Relaxed structures from a DFT study of interstitial H in amorphous In-W oxide (In:W = 14:1)

They can include metastable forms and reference structures, such as a clean host or a free molecule. Learned potentials proposed many of the starting structures, and made any amorphous part.

A periodic cell (HIn56O96W4, charge -1), relaxed in HSE06:
157
Lattice="12.7153 0 0 0 12.7153 0 0 0 12.7153" pbc="T T T"
O 11.294 4.056 0.051
In 0.616 4.454 0.131
O 12.437 12.709 0.072
O 5.303 1.037 0.183
In 3.043 1.644 0.175
In 7.605 4.572 0.177
In 6.375 7.944 0.375
O 2.803 12.32 0.443
O 4.419 9.546 0.46
In 4.772 11.625 0.483
O 1.115 2.446 0.696
O 9.903 6.401 0.705
O 4.774 6.583 0.77
O 8.714 8.596 0.867
In 11.52 11.085 0.891
O 2.321 5.291 0.975
In 8.447 10.645 1.037
In 3.263 8.179 1.457
O 1.064 7.873 1.601
H 6.542 9.09 1.633
O 6.022 4.067 1.709
O 7.581 0.929 1.924
O 8.612 4.232 1.935
In 5.616 2.046 1.965
O 11.085 2.099 2.084
In 4.207 5.055 2.123
W 9.584 7.585 2.133
O 9.947 11.732 2.071
In 10.708 4.226 2.151
O 10.87 8.937 2.185
O 3.415 1.823 2.414
O 0.089 4.438 2.429
O 5.023 11.938 2.533
In 9.611 0.972 2.834
In 1.37 2.735 2.782
O 7.92 6.932 2.752
O 12.606 11.063 2.838
In 1.368 6.003 2.867
O 10.688 6.285 3.045
O 3.317 6.839 3.046
O 2.649 9.521 3.072
In 0.639 9.138 3.248
O 8.047 10.554 3.281
O 2.694 4.262 3.433
In 7.328 4.977 3.428
In 6.861 12.26 3.507
O 5.502 9.046 3.784
In 10.34 10.481 3.808
O 5.71 1.997 4.025
O 5.292 5.228 4.019
In 4.113 10.594 3.981
O 9.883 3.631 4.137
O 9.449 8.425 4.129
In 3.847 0.928 4.328
O 0.544 7.125 4.422
In 4.795 7.262 4.446
O 8.358 0.675 4.549
O 0.834 1.711 4.505
In 7.444 8.843 4.509
In 0.328 12.398 4.458
O 10.874 12.457 4.558
O 2.535 12.012 4.734
O 11.849 9.331 4.813
In 11.119 7.222 4.899
O 5.374 12.117 4.991
In 3.679 4.354 5.274
O 7.66 4.278 5.446
In 7.181 2.201 5.462
O 6.657 7.176 5.505
O 3.354 2.301 5.847
W 9.96 3.916 5.882
O 9.815 5.802 5.926
O 1.747 4.688 6.031
O 3.485 6.898 5.977
O 11.666 3.568 6.056
O 7.478 10.174 6.188
In 9.885 0.266 6.332
O 4.183 10.01 6.276
In 1.365 6.773 6.382
O 0.355 11.547 6.445
O 9.123 2.361 6.463
In 0.992 2.809 6.455
O 10.156 10.708 6.828
In 2.442 11.164 6.775
O 5.012 4.37 6.901
In 6.715 5.673 6.894
O 11.834 7.289 6.935
In 12.116 9.573 6.856
In 5.739 11.478 6.893
O 6.26 1.191 6.984
O 1.538 8.989 7.036
In 3.987 8.285 7.437
O 11.387 1.109 7.503
In 4.396 1.963 7.644
O 3.974 12.472 7.59
O 9.071 8.457 7.676
W 8.6 10.206 7.717
O 8.453 12.313 7.677
O 1.395 1.468 7.997
O 9.926 4.302 7.995
In 10.064 6.511 8.011
O 5.382 6.888 8.201
O 2.211 6.387 8.313
In 0.038 12.551 8.393
O 0.278 3.925 8.493
In 3.901 5.241 8.471
O 6.702 10.541 8.478
O 7.949 5.977 8.682
In 7.379 1.179 8.784
In 11.232 2.755 8.814
O 12.041 9.712 8.876
O 1.803 11.453 8.863
O 6.722 3.249 8.953
O 3.461 3.262 9.041
O 3.493 9.14 9.166
In 1.384 9.326 9.257
O 9.338 2.007 9.507
In 0.586 5.768 9.507
O 5.167 1.194 9.572
In 8.49 3.985 9.601
O 8.907 10.285 9.571
In 3.624 12.433 9.676
In 1.506 2.668 9.817
O 11.145 5.868 9.806
In 6.474 6.817 10.042
O 11.538 12.023 10.019
O 0.591 7.684 10.19
O 4.887 5.34 10.366
O 7.705 0.035 10.513
O 12.245 2.21 10.598
In 5.255 3.066 10.599
In 10.855 9.947 10.58
In 6.86 10.764 10.577
In 9.84 0.171 10.69
O 2.302 0.924 10.838
O 4.761 11.247 10.921
O 1.62 4.617 10.959
O 6.134 8.693 10.985
O 10.082 7.803 11.148
In 3.937 9.251 11.156
O 9.222 4.919 11.303
O 1.91 10.055 11.278
W 10.573 6.192 11.608
O 7.101 2.968 11.706
In 1.296 11.93 11.799
In 3.472 5.549 11.919
O 7.113 6.349 11.988
O 2.838 7.58 11.993
O 9.804 11.033 12.107
O 3.946 3.412 12.197
O 12.29 6.354 12.23
In 0.805 8.188 12.188
O 12.172 9.726 12.23
In 7.456 0.966 12.447
O 9.577 1.226 12.428
In 11.583 1.915 12.678
O 6.91 11.404 12.674

A periodic cell (HIn56O96W4, charge -1), relaxed in r2SCAN:
157
Lattice="12.7153 0 0 0 12.7153 0 0 0 12.7153" pbc="T T T"
In 3.004 1.514 0.123
O 11.267 4.177 0.079
O 12.584 0.088 0.205
O 5.378 0.982 0.219
In 0.612 4.539 0.152
In 7.612 4.658 0.211
In 6.284 8.203 0.22
In 4.866 11.531 0.32
O 2.847 12.167 0.269
O 4.444 9.421 0.389
O 1.139 2.514 0.643
O 9.766 6.541 0.696
O 4.806 6.71 0.829
In 11.542 11.218 0.936
H 7.588 12.273 0.918
O 2.329 5.388 0.993
In 8.49 10.664 0.964
O 8.13 8.574 1.26
In 3.243 8.15 1.465
O 1.056 7.918 1.61
O 6.019 4.106 1.718
O 8.663 4.272 1.929
In 5.48 2.093 2.032
O 10.552 9.032 1.995
O 11.208 2.133 2.113
In 4.244 5.153 2.136
O 9.951 11.874 2.094
O 7.539 1.398 2.231
In 10.729 4.231 2.199
W 9.456 7.567 2.208
O 3.363 1.639 2.395
O 5.194 11.756 2.362
O 0.104 4.448 2.476
In 1.362 2.694 2.734
In 1.376 5.985 2.942
O 12.588 11.067 2.859
In 9.704 1.105 3.026
O 10.672 6.311 3.047
O 7.894 6.84 3.04
O 3.268 6.841 3.142
O 2.733 9.528 3.071
In 0.73 9.184 3.298
O 8.119 10.552 3.304
In 6.967 12.28 3.327
O 2.777 4.175 3.362
In 7.316 4.845 3.422
O 5.564 8.96 3.522
In 10.306 10.528 3.784
In 4.252 10.622 3.904
O 9.823 3.369 4.136
O 5.35 5.357 4.072
O 5.405 2.434 4.172
O 9.485 8.409 4.185
In 3.724 0.96 4.418
In 7.445 8.799 4.43
O 0.949 1.702 4.498
O 0.584 7.139 4.496
In 4.755 7.347 4.503
In 0.321 12.423 4.48
O 10.849 12.527 4.601
O 8.308 0.63 4.655
O 11.834 9.336 4.729
O 2.56 11.943 4.697
O 5.44 12.341 4.837
In 11.151 7.205 4.935
In 3.86 4.176 5.168
In 7.091 2.199 5.416
O 7.678 4.274 5.467
O 6.504 7.477 5.842
W 9.98 3.78 5.894
O 9.902 5.659 5.876
O 3.232 2.273 5.983
O 11.688 3.357 6.04
O 1.959 4.778 5.997
O 4.393 10.119 6.113
O 7.478 10.213 6.052
O 3.72 7.142 6.232
In 9.707 0.18 6.378
In 1.66 6.909 6.373
O 0.378 11.534 6.396
O 9.053 2.311 6.53
In 1.104 2.91 6.5
In 2.536 11.075 6.715
In 12.081 9.592 6.788
O 10.07 10.675 6.807
In 5.923 11.714 6.787
O 5.037 4.303 6.917
In 6.737 5.64 6.877
O 1.453 9.028 6.894
O 6.248 1.272 7.025
O 11.674 7.392 7.001
In 4.914 8.548 7.431
O 4.048 12.486 7.544
O 8.942 8.318 7.564
W 8.52 10.046 7.628
O 8.094 12.218 7.638
O 11.155 0.826 7.698
In 4.421 2.031 7.709
O 1.175 1.463 8.033
O 9.998 4.198 7.997
In 10.068 6.408 7.998
O 5.508 6.731 8.287
O 6.545 10.156 8.33
O 0.272 3.944 8.44
In 3.868 5.313 8.408
O 2.144 6.422 8.383
In 0.014 12.374 8.396
O 8.053 5.879 8.68
In 11.282 2.621 8.778
O 12.128 9.989 8.8
O 1.884 11.395 8.771
In 7.327 1.143 8.915
O 3.597 9.082 8.932
O 6.729 3.237 9.024
O 3.408 3.31 9.048
In 1.485 9.206 9.083
In 0.534 5.784 9.5
O 8.909 10.264 9.466
O 5.152 1.193 9.626
O 9.32 1.918 9.556
In 8.553 3.912 9.642
In 3.612 12.391 9.631
In 1.485 2.669 9.829
O 11.118 5.82 9.865
In 6.551 6.622 10.097
O 0.394 7.775 10.12
O 11.719 12.074 10.271
O 4.878 5.256 10.397
In 6.875 10.597 10.437
O 12.23 2.322 10.641
In 10.98 9.935 10.568
In 5.247 3.066 10.661
O 6.007 8.524 10.742
O 7.681 12.647 10.669
In 9.85 0.124 10.757
O 2.262 0.89 10.788
O 4.804 11.188 10.82
O 1.586 4.652 10.969
In 3.942 9.163 10.985
O 10.134 7.881 11.143
O 1.964 9.98 11.108
O 9.184 4.974 11.335
W 10.569 6.229 11.633
O 7.138 3.024 11.744
In 1.183 11.819 11.69
In 3.447 5.511 11.904
O 2.816 7.524 11.873
O 7.13 6.446 12.072
In 0.839 8.24 12.136
O 9.874 10.983 12.093
O 3.926 3.354 12.275
O 12.277 6.45 12.289
O 12.342 9.911 12.256
O 9.664 1.273 12.46
O 6.791 10.354 12.516
In 7.563 1.137 12.618
In 11.652 1.964 12.694

A periodic cell (HIn56O96W4, charge -1), relaxed in HSE06:
157
Lattice="12.7153 0 0 0 12.7153 0 0 0 12.7153" pbc="T T T"
O 12.557 0.053 0.126
O 11.3 4.117 0.105
In 3.044 1.536 0.155
In 0.617 4.5 0.159
In 7.626 4.66 0.203
In 6.29 8.187 0.199
O 5.391 0.975 0.26
O 2.889 12.198 0.334
O 4.46 9.417 0.402
In 4.892 11.524 0.353
O 1.162 2.485 0.681
O 9.764 6.558 0.671
O 4.812 6.705 0.83
In 8.49 10.649 0.95
In 11.543 11.197 0.913
H 7.581 12.251 0.929
O 2.324 5.367 0.987
O 8.119 8.572 1.251
In 3.248 8.148 1.461
O 1.062 7.922 1.61
O 6.022 4.107 1.732
O 8.666 4.295 1.922
O 10.528 9.016 1.996
In 5.518 2.098 2.053
O 11.163 2.103 2.106
In 4.251 5.156 2.133
O 9.964 11.836 2.082
O 7.556 1.362 2.227
In 10.735 4.204 2.195
W 9.445 7.553 2.197
O 3.401 1.658 2.423
O 5.204 11.735 2.393
O 0.113 4.44 2.487
In 1.392 2.703 2.759
O 12.614 11.068 2.837
In 1.38 5.985 2.93
In 9.698 1.049 3.01
O 10.662 6.318 3.028
O 7.896 6.838 3.018
O 3.274 6.839 3.124
O 2.737 9.52 3.077
In 0.738 9.188 3.29
O 8.129 10.556 3.328
O 2.792 4.185 3.359
In 7.32 4.853 3.42
In 6.97 12.267 3.35
O 5.571 8.973 3.578
In 10.305 10.506 3.769
In 4.245 10.611 3.923
O 9.854 3.437 4.14
O 5.345 5.344 4.068
O 5.45 2.398 4.178
O 9.476 8.399 4.176
In 3.765 0.944 4.419
O 0.922 1.694 4.492
O 0.582 7.126 4.49
In 4.771 7.33 4.484
In 7.452 8.818 4.464
In 0.314 12.416 4.475
O 10.844 12.487 4.597
O 8.322 0.642 4.652
O 11.841 9.339 4.718
O 2.573 11.951 4.71
In 11.147 7.211 4.914
O 5.45 12.316 4.858
In 3.853 4.172 5.169
In 7.114 2.2 5.435
O 7.67 4.278 5.456
O 6.507 7.457 5.82
W 9.996 3.805 5.888
O 9.896 5.675 5.881
O 3.25 2.265 5.962
O 11.697 3.409 6.039
O 1.953 4.756 5.979
O 4.37 10.127 6.15
O 7.477 10.219 6.085
O 3.7 7.165 6.187
In 9.726 0.193 6.378
In 1.66 6.898 6.357
O 0.378 11.531 6.394
O 9.077 2.335 6.507
In 1.1 2.904 6.5
In 2.523 11.09 6.721
In 12.082 9.586 6.79
O 10.074 10.686 6.848
In 5.914 11.708 6.806
O 5.029 4.323 6.91
In 6.722 5.649 6.862
O 1.446 9.017 6.909
O 6.246 1.285 7.035
O 11.629 7.42 6.969
In 4.825 8.528 7.429
O 11.211 0.892 7.622
O 8.923 8.359 7.608
O 8.125 12.252 7.638
O 4.047 12.489 7.56
In 4.403 2.011 7.706
W 8.519 10.082 7.655
O 1.215 1.462 8.026
O 10.008 4.217 8
In 10.047 6.434 7.979
O 2.135 6.359 8.34
O 5.48 6.738 8.272
O 6.547 10.226 8.35
In 3.866 5.286 8.414
In 0.013 12.403 8.377
O 0.271 3.924 8.463
O 8.027 5.888 8.655
In 11.275 2.626 8.786
O 12.135 9.926 8.811
O 1.873 11.406 8.768
In 7.318 1.16 8.916
O 3.402 3.293 9.036
O 3.571 9.057 8.967
O 6.741 3.244 9.062
In 1.47 9.224 9.096
O 9.313 1.937 9.537
In 0.544 5.761 9.501
O 8.885 10.292 9.485
O 5.145 1.206 9.625
In 8.567 3.937 9.613
In 3.615 12.398 9.634
In 1.487 2.649 9.829
O 11.117 5.883 9.837
In 6.521 6.627 10.076
O 0.485 7.733 10.136
O 11.586 12.074 10.145
O 4.851 5.261 10.391
In 6.849 10.617 10.441
O 12.239 2.295 10.633
In 10.969 9.989 10.552
In 9.799 0.134 10.741
In 5.259 3.071 10.665
O 5.988 8.519 10.743
O 7.651 12.671 10.67
O 2.284 0.877 10.814
O 4.777 11.193 10.839
O 1.582 4.639 10.981
In 3.934 9.167 11.008
O 10.111 7.905 11.123
O 1.966 9.996 11.132
O 9.21 4.983 11.311
W 10.557 6.276 11.599
O 7.119 3.019 11.786
In 1.282 11.826 11.765
In 3.434 5.515 11.905
O 2.818 7.536 11.919
O 7.113 6.421 12.04
In 0.83 8.229 12.141
O 9.871 10.989 12.097
O 12.321 9.883 12.238
O 3.932 3.355 12.257
O 12.242 6.437 12.271
O 9.653 1.27 12.439
O 6.788 10.353 12.502
In 7.562 1.133 12.63
In 11.64 1.943 12.689

A periodic cell (HIn56O96W4, charge -1), relaxed in r2SCAN:
157
Lattice="12.7153 0 0 0 12.7153 0 0 0 12.7153" pbc="T T T"
O 11.254 4.076 0.045
O 5.327 1.019 0.078
In 2.999 1.601 0.132
In 7.566 4.49 0.141
In 0.587 4.504 0.187
In 6.386 7.889 0.334
O 2.841 12.247 0.307
In 4.814 11.579 0.387
O 4.852 9.372 0.482
O 1.081 2.466 0.692
O 9.701 6.498 0.678
O 4.896 6.526 0.91
In 11.554 11.14 0.908
O 2.35 5.292 1
In 8.516 10.686 1.103
O 8.098 8.651 1.166
In 3.367 8.083 1.375
O 6.015 3.953 1.725
O 0.98 7.8 1.713
O 7.609 0.934 1.926
In 5.581 1.916 1.935
O 8.622 4.168 1.873
O 10.481 9.027 1.932
O 11.137 2.071 2.095
In 4.189 4.984 2.15
O 9.988 11.81 2.114
In 10.694 4.18 2.167
W 9.435 7.527 2.168
O 2.64 9.856 2.202
O 3.384 1.822 2.371
O 0.054 4.464 2.444
O 5.055 12.07 2.423
In 1.318 2.722 2.785
O 7.821 6.808 2.843
In 9.597 1.028 2.911
In 1.352 6.015 2.933
O 12.546 11.008 2.883
O 10.613 6.327 3.046
O 3.28 6.904 3.108
In 0.914 9.227 3.316
O 8.035 10.621 3.319
In 7.309 4.811 3.398
O 2.651 4.247 3.453
In 4.024 10.54 3.547
O 5.476 8.992 3.626
In 6.822 12.306 3.595
In 10.379 10.485 3.812
O 5.749 1.769 4.025
O 5.278 5.169 4.023
O 9.787 3.558 4.11
O 9.436 8.436 4.142
In 3.809 0.836 4.259
O 0.768 1.775 4.548
O 0.551 7.093 4.528
In 4.826 7.21 4.471
In 7.412 8.91 4.488
In 0.29 12.444 4.493
O 8.342 0.674 4.635
O 2.423 12.017 4.563
O 10.88 12.502 4.596
O 11.873 9.329 4.832
O 2.539 9.447 4.83
In 11.132 7.249 4.925
O 5.172 11.817 4.922
In 3.693 4.245 5.268
H 2.808 8.588 5.254
O 7.609 4.215 5.459
In 7.109 2.148 5.592
O 6.641 7.277 5.561
O 3.383 2.219 5.773
W 9.917 3.944 5.868
O 9.705 5.817 5.888
O 11.657 3.722 5.962
O 1.836 4.694 6.116
O 3.481 7.29 6.051
O 7.507 10.247 6.172
In 9.969 0.32 6.403
O 9.127 2.367 6.502
In 0.898 2.844 6.493
In 1.422 6.811 6.47
In 2.391 10.863 6.492
O 0.387 11.563 6.531
O 5.015 4.503 6.842
O 6.068 0.957 6.945
In 6.761 5.692 6.873
In 12.05 9.57 6.936
O 10.197 10.753 6.864
In 5.665 11.411 6.883
O 11.781 7.261 6.981
O 1.414 9.023 7.194
O 11.61 1.261 7.404
In 4.542 8.648 7.412
O 3.735 12.14 7.591
In 4.023 1.7 7.672
O 9.051 8.473 7.652
W 8.608 10.238 7.726
O 8.525 12.36 7.724
O 1.651 1.468 7.972
O 9.935 4.313 7.98
In 10.049 6.514 8.026
O 5.465 6.918 8.207
In 3.914 5.325 8.416
O 2.163 6.373 8.381
In 0.147 12.624 8.428
O 0.297 3.877 8.468
O 6.747 10.605 8.498
In 7.269 1.085 8.745
O 7.995 5.924 8.683
In 11.214 2.791 8.843
O 6.702 3.15 8.813
O 3.494 3.304 9.018
O 12.021 9.489 8.974
O 3.521 9.053 9.167
O 9.343 1.98 9.449
In 1.42 9.221 9.356
O 5.067 1.076 9.486
In 0.582 5.736 9.536
O 1.588 11.475 9.465
In 8.431 3.901 9.606
O 8.919 10.268 9.594
O 11.421 11.983 9.833
In 3.57 12.293 9.759
In 1.55 2.681 9.851
O 11.172 5.811 9.85
In 6.533 6.761 10.025
O 4.913 5.311 10.331
O 0.646 7.599 10.36
O 7.687 0.034 10.508
In 5.201 3.013 10.487
In 9.831 0.189 10.633
O 12.257 2.165 10.569
In 10.859 9.932 10.602
In 6.961 10.721 10.618
O 2.372 1.014 10.851
O 6.255 8.653 10.923
O 4.827 11.149 10.925
O 1.589 4.585 11.006
O 10.047 7.793 11.126
In 4.066 9.121 11.141
O 9.207 4.887 11.293
O 7.116 2.955 11.546
O 2.089 9.829 11.478
W 10.549 6.169 11.603
In 1.278 11.739 11.698
In 3.49 5.444 11.898
O 7.11 6.273 11.966
O 2.959 7.47 12.045
O 9.826 11.002 12.14
O 3.983 3.38 12.187
O 12.307 9.856 12.196
In 0.85 8.19 12.323
In 7.481 0.96 12.442
O 9.599 1.236 12.392
O 12.206 6.395 12.366
In 11.619 1.901 12.665
O 6.966 11.393 12.693
O 12.494 12.706 12.709

A periodic cell (HIn56O96W4, charge -1), relaxed in HSE06:
157
Lattice="12.7153 0 0 0 12.7153 0 0 0 12.7153" pbc="T T T"
O 12.511 12.697 -0.001
O 5.342 1.014 0.104
In 3.013 1.611 0.136
O 11.278 4.033 0.067
In 7.57 4.5 0.144
In 0.59 4.479 0.193
In 6.387 7.887 0.296
O 2.873 12.262 0.284
In 4.834 11.581 0.39
O 4.856 9.371 0.468
O 1.105 2.458 0.72
O 9.705 6.513 0.667
O 4.906 6.54 0.916
In 11.549 11.142 0.893
O 2.351 5.28 0.996
In 8.516 10.652 1.093
O 8.082 8.63 1.158
In 3.383 8.085 1.378
O 6.012 3.966 1.741
O 0.977 7.807 1.721
O 7.608 0.925 1.908
In 5.596 1.935 1.934
O 8.621 4.198 1.875
O 10.454 9.019 1.936
O 11.09 2.051 2.088
O 9.987 11.772 2.114
In 10.699 4.156 2.158
In 4.197 5.012 2.154
W 9.436 7.516 2.164
O 2.665 9.843 2.216
O 3.408 1.815 2.381
O 0.062 4.459 2.447
O 5.059 12.027 2.427
In 1.351 2.733 2.797
In 9.579 0.981 2.877
In 1.351 6.02 2.925
O 7.845 6.806 2.854
O 12.556 11.016 2.875
O 10.62 6.351 3.036
O 3.283 6.906 3.102
In 0.924 9.25 3.297
O 8.016 10.613 3.306
O 2.67 4.256 3.446
In 7.309 4.827 3.404
In 4.034 10.529 3.564
In 6.82 12.294 3.582
O 5.472 8.992 3.675
In 10.397 10.464 3.803
O 5.772 1.739 4.008
O 5.275 5.179 4.027
O 9.822 3.633 4.118
O 9.438 8.449 4.149
In 3.831 0.82 4.253
O 0.775 1.777 4.544
O 0.542 7.041 4.546
In 4.82 7.21 4.485
In 7.418 8.918 4.505
In 0.293 12.448 4.498
O 8.351 0.667 4.601
O 2.425 12.028 4.573
O 10.888 12.459 4.613
O 11.897 9.323 4.821
O 2.519 9.461 4.832
In 11.133 7.258 4.92
O 5.182 11.821 4.927
In 3.702 4.221 5.26
H 2.792 8.608 5.255
O 7.602 4.198 5.447
O 6.651 7.258 5.538
In 7.124 2.123 5.571
O 3.437 2.203 5.763
W 9.921 3.943 5.872
O 9.717 5.811 5.903
O 11.646 3.696 5.992
O 3.469 7.314 6.043
O 1.851 4.667 6.104
O 7.513 10.241 6.193
In 9.978 0.312 6.4
O 9.134 2.362 6.471
In 0.893 2.852 6.499
In 1.436 6.793 6.453
In 2.386 10.876 6.491
O 0.393 11.569 6.54
O 5 4.532 6.835
O 6.082 0.967 6.944
In 6.744 5.697 6.861
In 12.061 9.562 6.938
O 10.196 10.726 6.888
In 5.633 11.366 6.883
O 11.737 7.301 6.973
O 1.421 9.037 7.207
O 11.592 1.239 7.426
In 4.498 8.65 7.435
O 3.727 12.148 7.602
In 4.035 1.696 7.666
O 9.017 8.485 7.701
W 8.609 10.245 7.74
O 8.547 12.371 7.722
O 1.63 1.482 7.963
O 9.932 4.309 7.987
In 10.027 6.516 8.01
O 5.446 6.92 8.196
In 3.9 5.32 8.414
O 2.135 6.331 8.353
In 0.147 12.62 8.436
O 0.286 3.882 8.485
O 6.761 10.647 8.5
In 7.264 1.081 8.735
O 7.968 5.917 8.664
In 11.218 2.78 8.844
O 6.71 3.141 8.855
O 3.496 3.299 9.002
O 12.039 9.527 8.981
O 3.494 8.996 9.2
In 1.412 9.235 9.367
O 5.061 1.088 9.481
O 9.345 1.994 9.451
In 0.573 5.738 9.549
O 1.593 11.501 9.492
In 8.443 3.909 9.599
O 8.92 10.299 9.602
In 1.549 2.686 9.843
O 11.159 5.867 9.83
O 11.417 12.007 9.845
In 3.572 12.321 9.77
In 6.505 6.758 10.006
O 4.878 5.325 10.325
O 0.672 7.596 10.365
O 7.674 0.047 10.503
In 5.206 3.02 10.484
In 9.807 0.194 10.602
O 12.264 2.172 10.569
In 10.869 9.967 10.6
In 6.946 10.727 10.61
O 2.382 1.039 10.854
O 6.24 8.647 10.906
O 4.815 11.15 10.92
O 1.58 4.585 11.011
O 10.031 7.813 11.124
In 4.046 9.132 11.154
O 9.225 4.904 11.279
O 2.071 9.836 11.49
O 7.106 2.96 11.583
W 10.538 6.206 11.58
In 1.302 11.755 11.71
In 3.473 5.442 11.898
O 7.088 6.256 11.94
O 2.955 7.473 12.072
O 3.986 3.379 12.168
O 12.288 9.831 12.21
O 9.834 10.994 12.151
O 12.183 6.381 12.341
In 0.848 8.189 12.325
In 7.486 0.962 12.437
O 9.604 1.212 12.369
In 11.613 1.881 12.657
O 6.977 11.379 12.677
